Relaxed structures: Fm-3m Xe(100) on Pm-3m ScF3(110)

6 cells of Xe(100) on 5 of ScF3(110), with [01-3] along [1-1-2]; the film is strained by +4.1% and −1.8% in the plane and −0.8% along its normal. The learned potential PET-MAD placed the film on the substrate, for up to three pairs of terminations. DFT then relaxed up to 6 Å on each side of the interface, with the rest of the substrate held and the rest of the film rigid, and the same atoms of each slab alone.

The interface (F105Sc35Xe36), relaxed in r2SCAN+rVV10:
176
Lattice="-8.0631 5.7015 0 -4.0316 -11.403 0 0 0 53.76" pbc="T T F"
F -4.032 -10.686 7.388
F -8.063 -4.984 7.388
F -4.032 -4.984 7.388
F -8.063 0.717 7.388
F -4.032 0.717 7.388
Sc -4.026 -11.39 9.076
F -10.074 -5.936 9.105
F -6.043 -5.936 9.105
Sc -8.058 -5.689 9.076
Sc -4.026 -5.689 9.076
F -10.074 -0.234 9.105
F -6.043 -0.234 9.105
F -2.011 -0.234 9.105
Sc -8.058 0.013 9.076
Sc -4.026 0.013 9.076
F -8.064 -7.319 10.307
F -4.032 -7.319 10.307
F -8.064 -1.617 10.307
F -4.032 -1.617 10.307
F -8.064 4.084 10.307
F -4.03 -10.021 10.481
F -8.062 -4.319 10.481
F -4.03 -4.319 10.481
F -8.062 1.382 10.481
F -4.03 1.382 10.481
F -6.045 -8.553 11.892
Sc -8.06 -8.549 11.867
Sc -4.029 -8.549 11.867
F -10.076 -2.851 11.892
F -6.045 -2.851 11.892
F -2.013 -2.851 11.892
Sc -8.06 -2.848 11.867
Sc -4.029 -2.848 11.867
Sc -8.06 2.854 11.867
F -6.045 2.85 11.892
F -4.032 -9.978 13.283
F -8.063 -7.127 13.283
F -4.032 -7.127 13.283
F -8.063 -4.276 13.283
F -4.032 -4.276 13.283
F -8.063 -1.425 13.283
F -4.032 -1.425 13.283
F -8.063 1.425 13.283
F -4.032 1.425 13.283
F -8.063 4.276 13.283
F -10.079 -5.702 14.709
Sc -8.063 -5.702 14.709
F -6.047 -5.702 14.709
Sc -4.032 -5.702 14.709
F -2.016 -5.702 14.709
Sc -8.063 0 14.709
F -6.047 0 14.709
Sc -4.032 0 14.709
F -2.016 0 14.709
Sc 0 0 14.709
F -4.032 -9.978 16.134
F -8.063 -7.127 16.134
F -4.032 -7.127 16.134
F -8.063 -4.276 16.134
F -4.032 -4.276 16.134
F -8.063 -1.425 16.134
F -4.032 -1.425 16.134
F -8.063 1.425 16.134
F -4.032 1.425 16.134
F -8.063 4.276 16.134
F -6.047 -8.552 17.559
Sc -4.032 -8.552 17.559
F -10.079 -2.851 17.559
Sc -8.063 -2.851 17.559
F -6.047 -2.851 17.559
Sc -4.032 -2.851 17.559
F -2.016 -2.851 17.559
Sc -8.063 2.851 17.559
F -6.047 2.851 17.559
Sc -4.032 2.851 17.559
F -4.032 -9.978 18.985
F -8.063 -7.127 18.985
F -4.032 -7.127 18.985
F -8.063 -4.276 18.985
F -4.032 -4.276 18.985
F -8.063 -1.425 18.985
F -4.032 -1.425 18.985
F -8.063 1.425 18.985
F -4.032 1.425 18.985
F -8.063 4.276 18.985
F -10.079 -5.702 20.41
Sc -8.063 -5.702 20.41
F -6.047 -5.702 20.41
Sc -4.032 -5.702 20.41
F -2.016 -5.702 20.41
Sc -8.063 0 20.41
F -6.047 0 20.41
Sc -4.032 0 20.41
F -2.016 0 20.41
Sc 0 0 20.41
F -4.032 -9.978 21.836
F -8.063 -7.127 21.836
F -4.032 -7.127 21.836
F -8.063 -4.276 21.836
F -4.032 -4.276 21.836
F -8.063 -1.425 21.836
F -4.032 -1.425 21.836
F -8.063 1.425 21.836
F -4.032 1.425 21.836
F -8.063 4.276 21.836
F -6.046 -8.587 23.226
Sc -4.029 -8.559 23.244
F -2.014 -2.894 23.211
F -10.079 -2.841 23.192
Sc -8.066 -2.844 23.245
F -6.049 -2.823 23.226
Sc -8.063 2.85 23.25
F -6.049 2.904 23.208
Sc -4.03 -2.853 23.256
Sc -4.033 2.853 23.254
F -4.035 -7.226 24.733
F -8.083 -4.212 24.702
F -7.982 1.511 24.737
F -4.112 1.509 24.735
F -3.971 -9.866 24.759
F -8.006 -7.269 24.785
F -4.074 -4.16 24.768
F -8.109 -1.57 24.787
F -3.96 -1.532 24.756
F -8.144 4.154 24.765
F -10.08 -5.805 25.821
F -2.016 -5.646 25.81
F -6.048 -5.704 25.894
F -6.049 -0.109 25.886
F -2.014 0.083 25.851
Sc -8.068 -5.682 26.026
Sc -4.028 -5.727 26.028
Sc -8.066 0.001 26.036
Sc -4.031 0.002 26.036
Sc -8.062 5.697 26.033
F -3.985 -5.973 27.829
F -8.108 -5.354 27.814
F -8.111 0.139 27.849
F -4.024 0.061 27.855
F -8.036 5.677 27.851
Xe -10.101 -2.692 30.452
Xe -8.05 3.007 30.517
Xe -6.061 -0.772 30.717
Xe -2.054 1.093 30.707
Xe -4.053 -4.52 30.933
Xe -8.07 -6.521 30.978
Xe -11.139 -5.526 33.822
Xe -9.091 0.164 33.836
Xe -5.034 -7.463 33.867
Xe -7.095 -3.604 33.874
Xe -3.007 -1.692 33.872
Xe -5.111 2.045 33.888
Xe -8.091 -6.481 36.914
Xe -4.06 -4.581 36.914
Xe -10.107 -2.68 36.914
Xe -6.076 -0.78 36.914
Xe -2.044 1.121 36.914
Xe -8.091 3.021 36.914
Xe -5.068 -7.431 39.951
Xe -11.115 -5.531 39.951
Xe -7.084 -3.63 39.951
Xe -3.052 -1.73 39.951
Xe -9.099 0.171 39.951
Xe -5.068 2.071 39.951
Xe -8.099 -6.467 43.055
Xe -4.068 -4.567 43.055
Xe -10.115 -2.666 43.055
Xe -6.083 -0.766 43.055
Xe -2.052 1.135 43.055
Xe -8.099 3.035 43.055
Xe -5.061 -7.44 46.224
Xe -11.108 -5.54 46.224
Xe -7.077 -3.639 46.224
Xe -3.045 -1.739 46.224
Xe -9.092 0.162 46.224
Xe -5.061 2.062 46.224

The strained slab of Fm-3m Xe(100) alone (Xe36), relaxed in r2SCAN+rVV10:
36
Lattice="-8.0631 5.7015 0 -4.0316 -11.403 0 0 0 28.8" pbc="T T F"
Xe -8.111 -6.482 6.63
Xe -4.083 -4.577 6.634
Xe -10.118 -2.67 6.63
Xe -2.057 1.119 6.626
Xe -8.116 3.016 6.646
Xe -6.092 -0.769 6.666
Xe -5.092 -7.423 9.779
Xe -11.129 -5.519 9.78
Xe -7.113 -3.62 9.786
Xe -3.073 -1.724 9.769
Xe -9.119 0.18 9.779
Xe -5.08 2.083 9.781
Xe -8.106 -6.468 12.864
Xe -4.074 -4.568 12.864
Xe -10.121 -2.667 12.864
Xe -6.09 -0.767 12.864
Xe -2.058 1.134 12.864
Xe -8.106 3.034 12.864
Xe -5.082 -7.418 15.901
Xe -11.129 -5.518 15.901
Xe -7.098 -3.617 15.901
Xe -3.066 -1.717 15.901
Xe -9.114 0.184 15.901
Xe -5.082 2.084 15.901
Xe -8.113 -6.454 19.005
Xe -4.082 -4.554 19.005
Xe -10.129 -2.653 19.005
Xe -6.098 -0.753 19.005
Xe -2.066 1.148 19.005
Xe -8.113 3.048 19.005
Xe -5.075 -7.427 22.174
Xe -11.122 -5.527 22.174
Xe -7.091 -3.626 22.174
Xe -3.059 -1.726 22.174
Xe -9.107 0.175 22.174
Xe -5.075 2.075 22.174
